Relaxed structures from a DFT study of an adlayer of BH on Ir(111)

They can include metastable forms and reference structures, such as a clean host or a free molecule. Learned potentials proposed many of the starting structures, and made any amorphous part.

A slab (B8H8Ir96), relaxed in rev-vdW-DF2 with the first 64 atoms held:
112
Lattice="10.9144 0 0 -5.4572 9.4522 0 0 0 27.5" pbc="T T F"
Ir 1.364 0.788 6
Ir 4.093 0.788 6
Ir 6.822 0.788 6
Ir 9.55 0.788 6
Ir 0 3.151 6
Ir 2.729 3.151 6
Ir 5.457 3.151 6
Ir 8.186 3.151 6
Ir -1.364 5.514 6
Ir 1.364 5.514 6
Ir 4.093 5.514 6
Ir 6.822 5.514 6
Ir -2.729 7.877 6
Ir 0 7.877 6
Ir 2.729 7.877 6
Ir 5.457 7.877 6
Ir 0 0 8.228
Ir 2.729 0 8.228
Ir 5.457 0 8.228
Ir 8.186 0 8.228
Ir -1.364 2.363 8.228
Ir 1.364 2.363 8.228
Ir 4.093 2.363 8.228
Ir 6.822 2.363 8.228
Ir -2.729 4.726 8.228
Ir 0 4.726 8.228
Ir 2.729 4.726 8.228
Ir 5.457 4.726 8.228
Ir -4.093 7.089 8.228
Ir -1.364 7.089 8.228
Ir 1.364 7.089 8.228
Ir 4.093 7.089 8.228
Ir 0 1.575 10.456
Ir 2.729 1.575 10.456
Ir 5.457 1.575 10.456
Ir 8.186 1.575 10.456
Ir -1.364 3.938 10.456
Ir 1.364 3.938 10.456
Ir 4.093 3.938 10.456
Ir 6.822 3.938 10.456
Ir -2.729 6.301 10.456
Ir 0 6.301 10.456
Ir 2.729 6.301 10.456
Ir 5.457 6.301 10.456
Ir -4.093 8.665 10.456
Ir -1.364 8.665 10.456
Ir 1.364 8.665 10.456
Ir 4.093 8.665 10.456
Ir 1.364 0.788 12.684
Ir 4.093 0.788 12.684
Ir 6.822 0.788 12.684
Ir 9.55 0.788 12.684
Ir 0 3.151 12.684
Ir 2.729 3.151 12.684
Ir 5.457 3.151 12.684
Ir 8.186 3.151 12.684
Ir -1.364 5.514 12.684
Ir 1.364 5.514 12.684
Ir 4.093 5.514 12.684
Ir 6.822 5.514 12.684
Ir -2.729 7.877 12.684
Ir 0 7.877 12.684
Ir 2.729 7.877 12.684
Ir 5.457 7.877 12.684
Ir -1.36 2.371 14.908
Ir 1.369 2.39 14.872
Ir 4.097 2.371 14.908
Ir 6.826 2.39 14.872
Ir -2.732 4.732 14.904
Ir 0.01 4.729 14.908
Ir 2.726 4.732 14.904
Ir 5.467 4.729 14.908
Ir -1.362 7.081 14.891
Ir 1.366 7.077 14.91
Ir 4.095 7.081 14.892
Ir 6.823 7.077 14.91
Ir -2.709 9.447 14.895
Ir -0.013 9.449 14.89
Ir 2.748 9.446 14.895
Ir 5.444 9.448 14.891
Ir 0.061 1.529 17.138
Ir 2.701 1.531 17.137
Ir 5.518 1.529 17.138
Ir 8.158 1.531 17.136
Ir 4.103 8.65 17.06
Ir -4.083 8.7 17.147
Ir -1.354 8.65 17.06
Ir 1.374 8.7 17.147
Ir 1.38 3.913 17.19
Ir 6.837 3.913 17.19
Ir -2.698 6.321 17.206
Ir -0.015 6.322 17.207
Ir 2.759 6.321 17.206
Ir 5.443 6.322 17.207
Ir -1.35 3.92 17.257
Ir 4.107 3.921 17.257
B 4.115 2.187 18.565
B 9.572 2.187 18.565
B -4.08 7.171 18.603
B 1.377 7.171 18.603
B 0.049 4.733 18.652
B 2.718 4.74 18.653
B 5.506 4.734 18.652
B 8.175 4.738 18.653
H 4.114 2.078 19.76
H 9.572 2.08 19.76
H 0.082 4.753 19.847
H 2.686 4.758 19.848
H 5.54 4.753 19.847
H 8.144 4.758 19.848
H -4.078 7.253 19.799
H 1.377 7.253 19.799

A slab (B8H8Ir96), relaxed in rev-vdW-DF2 with the first 64 atoms held:
112
Lattice="10.9144 0 0 -5.4572 9.4522 0 0 0 27.5" pbc="T T F"
Ir 1.364 0.788 6
Ir 4.093 0.788 6
Ir 6.822 0.788 6
Ir 9.55 0.788 6
Ir 0 3.151 6
Ir 2.729 3.151 6
Ir 5.457 3.151 6
Ir 8.186 3.151 6
Ir -1.364 5.514 6
Ir 1.364 5.514 6
Ir 4.093 5.514 6
Ir 6.822 5.514 6
Ir -2.729 7.877 6
Ir 0 7.877 6
Ir 2.729 7.877 6
Ir 5.457 7.877 6
Ir 0 0 8.228
Ir 2.729 0 8.228
Ir 5.457 0 8.228
Ir 8.186 0 8.228
Ir -1.364 2.363 8.228
Ir 1.364 2.363 8.228
Ir 4.093 2.363 8.228
Ir 6.822 2.363 8.228
Ir -2.729 4.726 8.228
Ir 0 4.726 8.228
Ir 2.729 4.726 8.228
Ir 5.457 4.726 8.228
Ir -4.093 7.089 8.228
Ir -1.364 7.089 8.228
Ir 1.364 7.089 8.228
Ir 4.093 7.089 8.228
Ir 0 1.575 10.456
Ir 2.729 1.575 10.456
Ir 5.457 1.575 10.456
Ir 8.186 1.575 10.456
Ir -1.364 3.938 10.456
Ir 1.364 3.938 10.456
Ir 4.093 3.938 10.456
Ir 6.822 3.938 10.456
Ir -2.729 6.301 10.456
Ir 0 6.301 10.456
Ir 2.729 6.301 10.456
Ir 5.457 6.301 10.456
Ir -4.093 8.665 10.456
Ir -1.364 8.665 10.456
Ir 1.364 8.665 10.456
Ir 4.093 8.665 10.456
Ir 1.364 0.788 12.684
Ir 4.093 0.788 12.684
Ir 6.822 0.788 12.684
Ir 9.55 0.788 12.684
Ir 0 3.151 12.684
Ir 2.729 3.151 12.684
Ir 5.457 3.151 12.684
Ir 8.186 3.151 12.684
Ir -1.364 5.514 12.684
Ir 1.364 5.514 12.684
Ir 4.093 5.514 12.684
Ir 6.822 5.514 12.684
Ir -2.729 7.877 12.684
Ir 0 7.877 12.684
Ir 2.729 7.877 12.684
Ir 5.457 7.877 12.684
Ir -1.351 2.358 14.887
Ir 1.37 2.376 14.89
Ir 4.108 2.369 14.886
Ir 6.822 2.362 14.891
Ir -2.717 4.735 14.89
Ir 0.003 4.744 14.908
Ir 2.731 4.741 14.902
Ir 5.458 4.74 14.894
Ir -1.355 7.081 14.903
Ir 1.377 7.087 14.913
Ir 4.087 7.079 14.905
Ir 6.823 7.08 14.895
Ir -2.733 9.443 14.898
Ir 0.013 9.443 14.891
Ir 2.729 9.448 14.903
Ir 5.456 9.448 14.898
Ir 0.033 1.569 17.063
Ir 2.746 1.561 17.071
Ir 5.447 1.566 17.065
Ir 8.197 1.596 17.132
Ir -4.089 8.678 17.07
Ir -1.371 8.714 17.147
Ir -1.343 3.893 17.2
Ir 1.387 3.892 17.207
Ir 4.115 3.89 17.205
Ir 6.845 3.913 17.199
Ir -2.739 6.326 17.19
Ir 5.489 6.318 17.198
Ir 1.351 8.695 17.206
Ir 4.146 8.686 17.212
Ir 0.007 6.316 17.263
Ir 2.744 6.299 17.268
B 8.21 0.081 18.596
B -2.713 4.7 18.627
B 5.492 4.686 18.631
B -1.435 7.192 18.617
B 0.018 4.633 18.652
B 2.756 4.623 18.66
B 4.193 7.138 18.664
B 1.37 7.153 18.684
H 8.211 0.161 19.793
H 0.02 4.638 19.848
H 5.486 4.724 19.828
H -2.696 4.75 19.822
H -1.453 7.3 19.81
H 2.757 4.625 19.856
H 4.198 7.146 19.86
H 1.379 7.192 19.879

A slab (B10H10Ir96), relaxed in rev-vdW-DF2 with the first 64 atoms held:
116
Lattice="10.9144 0 0 -5.4572 9.4522 0 0 0 27.5" pbc="T T F"
Ir 1.364 0.788 6
Ir 4.093 0.788 6
Ir 6.822 0.788 6
Ir 9.55 0.788 6
Ir 0 3.151 6
Ir 2.729 3.151 6
Ir 5.457 3.151 6
Ir 8.186 3.151 6
Ir -1.364 5.514 6
Ir 1.364 5.514 6
Ir 4.093 5.514 6
Ir 6.822 5.514 6
Ir -2.729 7.877 6
Ir 0 7.877 6
Ir 2.729 7.877 6
Ir 5.457 7.877 6
Ir 0 0 8.228
Ir 2.729 0 8.228
Ir 5.457 0 8.228
Ir 8.186 0 8.228
Ir -1.364 2.363 8.228
Ir 1.364 2.363 8.228
Ir 4.093 2.363 8.228
Ir 6.822 2.363 8.228
Ir -2.729 4.726 8.228
Ir 0 4.726 8.228
Ir 2.729 4.726 8.228
Ir 5.457 4.726 8.228
Ir -4.093 7.089 8.228
Ir -1.364 7.089 8.228
Ir 1.364 7.089 8.228
Ir 4.093 7.089 8.228
Ir 0 1.575 10.456
Ir 2.729 1.575 10.456
Ir 5.457 1.575 10.456
Ir 8.186 1.575 10.456
Ir -1.364 3.938 10.456
Ir 1.364 3.938 10.456
Ir 4.093 3.938 10.456
Ir 6.822 3.938 10.456
Ir -2.729 6.301 10.456
Ir 0 6.301 10.456
Ir 2.729 6.301 10.456
Ir 5.457 6.301 10.456
Ir -4.093 8.665 10.456
Ir -1.364 8.665 10.456
Ir 1.364 8.665 10.456
Ir 4.093 8.665 10.456
Ir 1.364 0.788 12.684
Ir 4.093 0.788 12.684
Ir 6.822 0.788 12.684
Ir 9.55 0.788 12.684
Ir 0 3.151 12.684
Ir 2.729 3.151 12.684
Ir 5.457 3.151 12.684
Ir 8.186 3.151 12.684
Ir -1.364 5.514 12.684
Ir 1.364 5.514 12.684
Ir 4.093 5.514 12.684
Ir 6.822 5.514 12.684
Ir -2.729 7.877 12.684
Ir 0 7.877 12.684
Ir 2.729 7.877 12.684
Ir 5.457 7.877 12.684
Ir 1.368 2.371 14.88
Ir 4.093 2.361 14.916
Ir 6.814 2.356 14.902
Ir 9.547 2.356 14.903
Ir 0.012 4.719 14.88
Ir 2.732 4.725 14.912
Ir 5.454 4.717 14.902
Ir 8.158 4.706 14.876
Ir -1.361 7.097 14.88
Ir 1.364 7.087 14.916
Ir 4.086 7.082 14.903
Ir 6.818 7.082 14.902
Ir -2.716 9.445 14.88
Ir 2.725 9.443 14.902
Ir 5.43 9.432 14.876
Ir 0.003 9.451 14.911
Ir 0.072 1.547 17.132
Ir 2.696 1.542 17.138
Ir 1.35 3.919 17.131
Ir -1.34 3.986 17.134
Ir -2.657 6.273 17.132
Ir -0.033 6.268 17.138
Ir -1.378 8.645 17.13
Ir -4.069 8.712 17.133
Ir 6.853 3.934 17.182
Ir 4.124 8.66 17.182
Ir 5.458 1.563 17.26
Ir 8.229 1.579 17.254
Ir 4.093 3.925 17.261
Ir 2.729 6.289 17.261
Ir 5.5 6.305 17.255
Ir 1.365 8.651 17.26
B 3.995 2.291 18.64
B -1.182 2.443 18.566
B 2.64 4.659 18.642
B 1.266 7.018 18.64
B -3.913 7.171 18.566
B -0.089 9.385 18.642
B 6.868 2.406 18.674
B 5.539 4.709 18.673
B 4.139 7.133 18.674
B 2.81 9.436 18.673
H 3.869 2.219 19.828
H -1.086 2.497 19.76
H 2.51 4.583 19.83
H 1.14 6.945 19.828
H -3.817 7.222 19.761
H -0.219 9.309 19.829
H 6.861 2.425 19.869
H 5.556 4.689 19.868
H 4.133 7.151 19.869
H 2.828 9.416 19.868

A slab (B10H10Ir96), relaxed in rev-vdW-DF2 with the first 64 atoms held:
116
Lattice="10.9144 0 0 -5.4572 9.4522 0 0 0 27.5" pbc="T T F"
Ir 1.364 0.788 6
Ir 4.093 0.788 6
Ir 6.822 0.788 6
Ir 9.55 0.788 6
Ir 0 3.151 6
Ir 2.729 3.151 6
Ir 5.457 3.151 6
Ir 8.186 3.151 6
Ir -1.364 5.514 6
Ir 1.364 5.514 6
Ir 4.093 5.514 6
Ir 6.822 5.514 6
Ir -2.729 7.877 6
Ir 0 7.877 6
Ir 2.729 7.877 6
Ir 5.457 7.877 6
Ir 0 0 8.228
Ir 2.729 0 8.228
Ir 5.457 0 8.228
Ir 8.186 0 8.228
Ir -1.364 2.363 8.228
Ir 1.364 2.363 8.228
Ir 4.093 2.363 8.228
Ir 6.822 2.363 8.228
Ir -2.729 4.726 8.228
Ir 0 4.726 8.228
Ir 2.729 4.726 8.228
Ir 5.457 4.726 8.228
Ir -4.093 7.089 8.228
Ir -1.364 7.089 8.228
Ir 1.364 7.089 8.228
Ir 4.093 7.089 8.228
Ir 0 1.575 10.456
Ir 2.729 1.575 10.456
Ir 5.457 1.575 10.456
Ir 8.186 1.575 10.456
Ir -1.364 3.938 10.456
Ir 1.364 3.938 10.456
Ir 4.093 3.938 10.456
Ir 6.822 3.938 10.456
Ir -2.729 6.301 10.456
Ir 0 6.301 10.456
Ir 2.729 6.301 10.456
Ir 5.457 6.301 10.456
Ir -4.093 8.665 10.456
Ir -1.364 8.665 10.456
Ir 1.364 8.665 10.456
Ir 4.093 8.665 10.456
Ir 1.364 0.788 12.684
Ir 4.093 0.788 12.684
Ir 6.822 0.788 12.684
Ir 9.55 0.788 12.684
Ir 0 3.151 12.684
Ir 2.729 3.151 12.684
Ir 5.457 3.151 12.684
Ir 8.186 3.151 12.684
Ir -1.364 5.514 12.684
Ir 1.364 5.514 12.684
Ir 4.093 5.514 12.684
Ir 6.822 5.514 12.684
Ir -2.729 7.877 12.684
Ir 0 7.877 12.684
Ir 2.729 7.877 12.684
Ir 5.457 7.877 12.684
Ir -1.359 2.368 14.901
Ir 1.369 2.356 14.904
Ir 4.106 2.364 14.883
Ir 6.832 2.372 14.888
Ir -2.735 4.743 14.885
Ir 0.008 4.738 14.91
Ir 2.742 4.74 14.884
Ir 5.459 4.744 14.9
Ir -4.085 7.088 14.922
Ir -1.366 7.088 14.899
Ir 1.367 7.09 14.894
Ir 4.105 7.084 14.917
Ir -0.008 9.442 14.892
Ir 2.749 9.443 14.885
Ir 5.465 9.434 14.892
Ir -2.74 9.451 14.901
Ir 8.151 1.55 17.065
Ir 2.781 1.586 17.127
Ir 5.489 1.571 17.06
Ir 1.377 8.718 17.138
Ir -0.014 1.61 17.2
Ir -1.326 3.904 17.205
Ir 1.359 3.899 17.193
Ir 4.098 3.892 17.193
Ir 6.852 3.89 17.201
Ir 0.011 6.321 17.186
Ir -1.335 8.687 17.205
Ir 4.087 8.701 17.197
Ir -2.698 6.281 17.26
Ir 2.72 6.297 17.25
Ir 5.469 6.292 17.254
Ir -4.084 8.692 17.271
B 2.818 0.101 18.627
B 5.472 4.617 18.645
B 1.334 7.185 18.613
B 10.853 0.085 18.666
B 0.019 3.158 18.692
B 2.71 4.616 18.651
B 8.236 4.606 18.664
B -4.076 7.09 18.697
B -1.291 7.119 18.66
B 4.087 7.141 18.665
H 2.83 0.222 19.819
H 2.717 4.613 19.847
H 5.47 4.611 19.841
H 1.319 7.326 19.802
H 10.839 0.103 19.862
H 0.026 3.158 19.888
H 8.235 4.598 19.86
H -4.065 7.087 19.891
H -1.281 7.142 19.855
H 4.088 7.174 19.86

A slab (B10H10Ir96), relaxed in rev-vdW-DF2 with the first 64 atoms held:
116
Lattice="10.9144 0 0 -5.4572 9.4522 0 0 0 27.5" pbc="T T F"
Ir 1.364 0.788 6
Ir 4.093 0.788 6
Ir 6.822 0.788 6
Ir 9.55 0.788 6
Ir 0 3.151 6
Ir 2.729 3.151 6
Ir 5.457 3.151 6
Ir 8.186 3.151 6
Ir -1.364 5.514 6
Ir 1.364 5.514 6
Ir 4.093 5.514 6
Ir 6.822 5.514 6
Ir -2.729 7.877 6
Ir 0 7.877 6
Ir 2.729 7.877 6
Ir 5.457 7.877 6
Ir 0 0 8.228
Ir 2.729 0 8.228
Ir 5.457 0 8.228
Ir 8.186 0 8.228
Ir -1.364 2.363 8.228
Ir 1.364 2.363 8.228
Ir 4.093 2.363 8.228
Ir 6.822 2.363 8.228
Ir -2.729 4.726 8.228
Ir 0 4.726 8.228
Ir 2.729 4.726 8.228
Ir 5.457 4.726 8.228
Ir -4.093 7.089 8.228
Ir -1.364 7.089 8.228
Ir 1.364 7.089 8.228
Ir 4.093 7.089 8.228
Ir 0 1.575 10.456
Ir 2.729 1.575 10.456
Ir 5.457 1.575 10.456
Ir 8.186 1.575 10.456
Ir -1.364 3.938 10.456
Ir 1.364 3.938 10.456
Ir 4.093 3.938 10.456
Ir 6.822 3.938 10.456
Ir -2.729 6.301 10.456
Ir 0 6.301 10.456
Ir 2.729 6.301 10.456
Ir 5.457 6.301 10.456
Ir -4.093 8.665 10.456
Ir -1.364 8.665 10.456
Ir 1.364 8.665 10.456
Ir 4.093 8.665 10.456
Ir 1.364 0.788 12.684
Ir 4.093 0.788 12.684
Ir 6.822 0.788 12.684
Ir 9.55 0.788 12.684
Ir 0 3.151 12.684
Ir 2.729 3.151 12.684
Ir 5.457 3.151 12.684
Ir 8.186 3.151 12.684
Ir -1.364 5.514 12.684
Ir 1.364 5.514 12.684
Ir 4.093 5.514 12.684
Ir 6.822 5.514 12.684
Ir -2.729 7.877 12.684
Ir 0 7.877 12.684
Ir 2.729 7.877 12.684
Ir 5.457 7.877 12.684
Ir 0.007 0.001 14.904
Ir 2.723 0 14.903
Ir -1.363 2.365 14.884
Ir 1.371 2.354 14.885
Ir 4.107 2.362 14.882
Ir 6.83 2.37 14.884
Ir -2.724 4.745 14.898
Ir 0.006 4.742 14.895
Ir 2.73 4.742 14.897
Ir 5.457 4.744 14.899
Ir -4.089 7.09 14.916
Ir -1.371 7.086 14.905
Ir 1.367 7.088 14.901
Ir 4.106 7.085 14.908
Ir -0.009 9.441 14.89
Ir 2.74 9.442 14.892
Ir -0.008 1.606 17.125
Ir 2.763 1.605 17.125
Ir 5.495 1.569 17.061
Ir 8.175 1.569 17.064
Ir 1.372 8.716 17.14
Ir -1.344 3.898 17.196
Ir 1.383 3.897 17.192
Ir 4.112 3.892 17.195
Ir 6.842 3.89 17.202
Ir -1.331 8.692 17.198
Ir 4.078 8.696 17.199
Ir -2.714 6.298 17.258
Ir 0.015 6.311 17.252
Ir 2.741 6.312 17.252
Ir 5.47 6.297 17.259
Ir -4.083 8.694 17.267
B -0.064 0.11 18.621
B 2.813 0.109 18.62
B 2.748 4.621 18.648
B 1.381 7.207 18.636
B 0.022 4.62 18.65
B 5.477 4.615 18.652
B 8.207 4.615 18.655
B -4.079 7.102 18.704
B -1.334 7.154 18.679
B 4.094 7.155 18.677
H -0.076 0.23 19.813
H 2.827 0.23 19.812
H 0.029 4.638 19.846
H 2.753 4.638 19.843
H 5.477 4.62 19.849
H 1.381 7.347 19.824
H 8.21 4.622 19.851
H -4.076 7.104 19.898
H -1.346 7.189 19.873
H 4.108 7.189 19.872

A slab (B10H10Ir96), relaxed in rev-vdW-DF2 with the first 64 atoms held:
116
Lattice="10.9144 0 0 -5.4572 9.4522 0 0 0 27.5" pbc="T T F"
Ir 1.364 0.788 6
Ir 4.093 0.788 6
Ir 6.822 0.788 6
Ir 9.55 0.788 6
Ir 0 3.151 6
Ir 2.729 3.151 6
Ir 5.457 3.151 6
Ir 8.186 3.151 6
Ir -1.364 5.514 6
Ir 1.364 5.514 6
Ir 4.093 5.514 6
Ir 6.822 5.514 6
Ir -2.729 7.877 6
Ir 0 7.877 6
Ir 2.729 7.877 6
Ir 5.457 7.877 6
Ir 0 0 8.228
Ir 2.729 0 8.228
Ir 5.457 0 8.228
Ir 8.186 0 8.228
Ir -1.364 2.363 8.228
Ir 1.364 2.363 8.228
Ir 4.093 2.363 8.228
Ir 6.822 2.363 8.228
Ir -2.729 4.726 8.228
Ir 0 4.726 8.228
Ir 2.729 4.726 8.228
Ir 5.457 4.726 8.228
Ir -4.093 7.089 8.228
Ir -1.364 7.089 8.228
Ir 1.364 7.089 8.228
Ir 4.093 7.089 8.228
Ir 0 1.575 10.456
Ir 2.729 1.575 10.456
Ir 5.457 1.575 10.456
Ir 8.186 1.575 10.456
Ir -1.364 3.938 10.456
Ir 1.364 3.938 10.456
Ir 4.093 3.938 10.456
Ir 6.822 3.938 10.456
Ir -2.729 6.301 10.456
Ir 0 6.301 10.456
Ir 2.729 6.301 10.456
Ir 5.457 6.301 10.456
Ir -4.093 8.665 10.456
Ir -1.364 8.665 10.456
Ir 1.364 8.665 10.456
Ir 4.093 8.665 10.456
Ir 1.364 0.788 12.684
Ir 4.093 0.788 12.684
Ir 6.822 0.788 12.684
Ir 9.55 0.788 12.684
Ir 0 3.151 12.684
Ir 2.729 3.151 12.684
Ir 5.457 3.151 12.684
Ir 8.186 3.151 12.684
Ir -1.364 5.514 12.684
Ir 1.364 5.514 12.684
Ir 4.093 5.514 12.684
Ir 6.822 5.514 12.684
Ir -2.729 7.877 12.684
Ir 0 7.877 12.684
Ir 2.729 7.877 12.684
Ir 5.457 7.877 12.684
Ir 5.457 0.002 14.91
Ir -1.351 2.361 14.888
Ir 1.353 2.36 14.88
Ir 4.109 2.354 14.877
Ir 6.829 2.355 14.887
Ir -2.727 4.744 14.89
Ir 0.001 4.739 14.902
Ir 5.462 4.738 14.902
Ir 2.734 4.754 14.879
Ir -4.082 7.084 14.901
Ir -1.357 7.089 14.914
Ir 1.368 7.097 14.908
Ir 4.089 7.094 14.894
Ir -5.453 9.444 14.897
Ir -2.722 9.444 14.909
Ir 2.726 9.449 14.91
Ir 0.011 1.571 17.057
Ir 2.718 1.626 17.139
Ir 5.465 1.605 17.122
Ir 8.218 1.601 17.13
Ir 1.42 3.901 17.14
Ir 4.067 3.898 17.135
Ir -1.345 3.89 17.194
Ir 6.836 3.893 17.19
Ir 2.743 6.284 17.19
Ir -4.106 8.684 17.191
Ir 4.125 8.686 17.2
Ir -2.717 6.29 17.256
Ir 0.028 6.283 17.26
Ir 5.454 6.298 17.254
Ir -1.361 8.685 17.265
Ir 1.378 8.684 17.272
B 2.648 0.113 18.618
B 5.468 0.124 18.644
B 8.282 0.107 18.626
B 0.071 4.578 18.614
B 5.419 4.584 18.606
B 8.202 4.603 18.651
B -4.096 7.142 18.673
B -1.348 7.087 18.699
B 1.426 7.054 18.682
B 4.077 7.114 18.658
H 2.638 0.226 19.81
H 8.297 0.233 19.817
H 5.466 0.287 19.83
H 0.152 4.523 19.808
H 5.343 4.538 19.801
H 8.204 4.612 19.848
H 1.453 7.04 19.877
H -1.341 7.085 19.893
H 4.041 7.134 19.852
H -4.085 7.17 19.868

A slab (B12H12Ir96), relaxed in rev-vdW-DF2 with the first 64 atoms held:
120
Lattice="10.9144 0 0 -5.4572 9.4522 0 0 0 27.5" pbc="T T F"
Ir 1.364 0.788 6
Ir 4.093 0.788 6
Ir 6.822 0.788 6
Ir 9.55 0.788 6
Ir 0 3.151 6
Ir 2.729 3.151 6
Ir 5.457 3.151 6
Ir 8.186 3.151 6
Ir -1.364 5.514 6
Ir 1.364 5.514 6
Ir 4.093 5.514 6
Ir 6.822 5.514 6
Ir -2.729 7.877 6
Ir 0 7.877 6
Ir 2.729 7.877 6
Ir 5.457 7.877 6
Ir 0 0 8.228
Ir 2.729 0 8.228
Ir 5.457 0 8.228
Ir 8.186 0 8.228
Ir -1.364 2.363 8.228
Ir 1.364 2.363 8.228
Ir 4.093 2.363 8.228
Ir 6.822 2.363 8.228
Ir -2.729 4.726 8.228
Ir 0 4.726 8.228
Ir 2.729 4.726 8.228
Ir 5.457 4.726 8.228
Ir -4.093 7.089 8.228
Ir -1.364 7.089 8.228
Ir 1.364 7.089 8.228
Ir 4.093 7.089 8.228
Ir 0 1.575 10.456
Ir 2.729 1.575 10.456
Ir 5.457 1.575 10.456
Ir 8.186 1.575 10.456
Ir -1.364 3.938 10.456
Ir 1.364 3.938 10.456
Ir 4.093 3.938 10.456
Ir 6.822 3.938 10.456
Ir -2.729 6.301 10.456
Ir 0 6.301 10.456
Ir 2.729 6.301 10.456
Ir 5.457 6.301 10.456
Ir -4.093 8.665 10.456
Ir -1.364 8.665 10.456
Ir 1.364 8.665 10.456
Ir 4.093 8.665 10.456
Ir 1.364 0.788 12.684
Ir 4.093 0.788 12.684
Ir 6.822 0.788 12.684
Ir 9.55 0.788 12.684
Ir 0 3.151 12.684
Ir 2.729 3.151 12.684
Ir 5.457 3.151 12.684
Ir 8.186 3.151 12.684
Ir -1.364 5.514 12.684
Ir 1.364 5.514 12.684
Ir 4.093 5.514 12.684
Ir 6.822 5.514 12.684
Ir -2.729 7.877 12.684
Ir 0 7.877 12.684
Ir 2.729 7.877 12.684
Ir 5.457 7.877 12.684
Ir 0.002 0.018 14.897
Ir 2.731 0.018 14.897
Ir 5.46 0.018 14.897
Ir 8.188 0.018 14.897
Ir -1.361 2.364 14.907
Ir 1.368 2.363 14.907
Ir 4.096 2.363 14.907
Ir 6.825 2.363 14.907
Ir -2.728 4.729 14.914
Ir 0 4.729 14.914
Ir 2.729 4.729 14.914
Ir 5.457 4.729 14.914
Ir -4.085 7.083 14.874
Ir -1.357 7.083 14.873
Ir 1.372 7.083 14.874
Ir 4.1 7.083 14.874
Ir -2.713 6.334 17.117
Ir 0.016 6.334 17.117
Ir 2.745 6.334 17.117
Ir 5.473 6.334 17.117
Ir -4.076 8.619 17.19
Ir -1.348 8.619 17.19
Ir 1.381 8.619 17.19
Ir 4.109 8.619 17.19
Ir 0.016 1.566 17.257
Ir 2.745 1.566 17.257
Ir 5.473 1.566 17.258
Ir 8.202 1.566 17.258
Ir -1.352 3.958 17.261
Ir 1.376 3.958 17.261
Ir 4.105 3.958 17.262
Ir 6.834 3.958 17.261
B -2.717 4.859 18.64
B 0.012 4.858 18.64
B 2.74 4.858 18.64
B 5.47 4.857 18.64
B -1.348 2.361 18.703
B 1.38 2.36 18.703
B 4.108 2.361 18.703
B 6.837 2.36 18.703
B -2.712 9.325 18.65
B 0.017 9.326 18.651
B 2.746 9.326 18.651
B 5.474 9.326 18.651
H -2.717 5.015 19.826
H 0.012 5.015 19.826
H 2.74 5.015 19.826
H 5.469 5.015 19.826
H -2.709 9.333 19.846
H 0.02 9.333 19.846
H 2.748 9.334 19.846
H 5.477 9.333 19.846
H -1.347 2.367 19.898
H 1.382 2.366 19.897
H 4.111 2.366 19.898
H 6.839 2.366 19.898

A slab (B12H12Ir96), relaxed in rev-vdW-DF2 with the first 64 atoms held:
120
Lattice="10.9144 0 0 -5.4572 9.4522 0 0 0 27.5" pbc="T T F"
Ir 1.364 0.788 6
Ir 4.093 0.788 6
Ir 6.822 0.788 6
Ir 9.55 0.788 6
Ir 0 3.151 6
Ir 2.729 3.151 6
Ir 5.457 3.151 6
Ir 8.186 3.151 6
Ir -1.364 5.514 6
Ir 1.364 5.514 6
Ir 4.093 5.514 6
Ir 6.822 5.514 6
Ir -2.729 7.877 6
Ir 0 7.877 6
Ir 2.729 7.877 6
Ir 5.457 7.877 6
Ir 0 0 8.228
Ir 2.729 0 8.228
Ir 5.457 0 8.228
Ir 8.186 0 8.228
Ir -1.364 2.363 8.228
Ir 1.364 2.363 8.228
Ir 4.093 2.363 8.228
Ir 6.822 2.363 8.228
Ir -2.729 4.726 8.228
Ir 0 4.726 8.228
Ir 2.729 4.726 8.228
Ir 5.457 4.726 8.228
Ir -4.093 7.089 8.228
Ir -1.364 7.089 8.228
Ir 1.364 7.089 8.228
Ir 4.093 7.089 8.228
Ir 0 1.575 10.456
Ir 2.729 1.575 10.456
Ir 5.457 1.575 10.456
Ir 8.186 1.575 10.456
Ir -1.364 3.938 10.456
Ir 1.364 3.938 10.456
Ir 4.093 3.938 10.456
Ir 6.822 3.938 10.456
Ir -2.729 6.301 10.456
Ir 0 6.301 10.456
Ir 2.729 6.301 10.456
Ir 5.457 6.301 10.456
Ir -4.093 8.665 10.456
Ir -1.364 8.665 10.456
Ir 1.364 8.665 10.456
Ir 4.093 8.665 10.456
Ir 1.364 0.788 12.684
Ir 4.093 0.788 12.684
Ir 6.822 0.788 12.684
Ir 9.55 0.788 12.684
Ir 0 3.151 12.684
Ir 2.729 3.151 12.684
Ir 5.457 3.151 12.684
Ir 8.186 3.151 12.684
Ir -1.364 5.514 12.684
Ir 1.364 5.514 12.684
Ir 4.093 5.514 12.684
Ir 6.822 5.514 12.684
Ir -2.729 7.877 12.684
Ir 0 7.877 12.684
Ir 2.729 7.877 12.684
Ir 5.457 7.877 12.684
Ir -1.355 2.367 14.88
Ir 1.356 2.358 14.911
Ir 4.085 2.368 14.88
Ir 6.824 2.368 14.905
Ir -2.724 4.731 14.905
Ir -0.007 4.73 14.894
Ir 2.729 4.736 14.911
Ir 5.471 4.737 14.883
Ir -4.09 7.087 14.924
Ir -1.366 7.083 14.905
Ir 1.365 7.079 14.88
Ir 4.098 7.087 14.894
Ir -5.453 9.449 14.894
Ir -2.731 9.435 14.883
Ir -0.003 9.447 14.905
Ir 2.741 9.445 14.916
Ir 5.505 1.548 17.142
Ir -0.015 1.559 17.18
Ir 2.766 1.603 17.19
Ir 8.16 1.554 17.202
Ir -1.344 3.909 17.247
Ir 1.42 3.906 17.192
Ir 4.088 3.892 17.19
Ir 6.811 3.922 17.185
Ir 0.035 6.299 17.247
Ir 2.735 6.322 17.18
Ir -1.355 8.682 17.185
Ir 1.37 8.697 17.202
Ir 4.116 8.651 17.194
Ir -2.712 6.292 17.251
Ir 5.445 6.273 17.263
Ir -4.074 8.69 17.263
B 10.879 0.03 18.662
B 2.825 0.081 18.662
B 6.804 0.798 18.66
B 9.525 2.276 18.656
B 2.743 3.143 18.686
B 5.435 4.602 18.662
B 0.11 4.663 18.665
B 8.151 4.67 18.664
B -4.084 7.084 18.691
B -1.333 7.147 18.664
B 4.049 7.105 18.662
B 1.427 7.154 18.656
H 10.855 0.036 19.858
H 2.838 0.098 19.858
H 6.716 0.849 19.853
H 9.516 2.247 19.851
H 2.747 3.14 19.882
H 5.427 4.582 19.858
H 0.129 4.651 19.86
H 8.13 4.655 19.859
H -4.09 7.088 19.886
H 4.032 7.123 19.858
H -1.33 7.173 19.859
H 1.448 7.176 19.851
